Relaxed crystal structures

RbSr2Br4Cl (I4/mcm), relaxed in r2SCAN+rVV10:
{"group": "I4/mcm", "cell": {"a": 8.362, "c": 14.212}, "sites": [["Rb", "4a", 0, 0, 0.25], ["Sr", "8h", 0.1593, 0.6593, 0], ["Cl", "4c", 0, 0, 0], ["Br", "16l", 0.1481, 0.6481, 0.364]]}
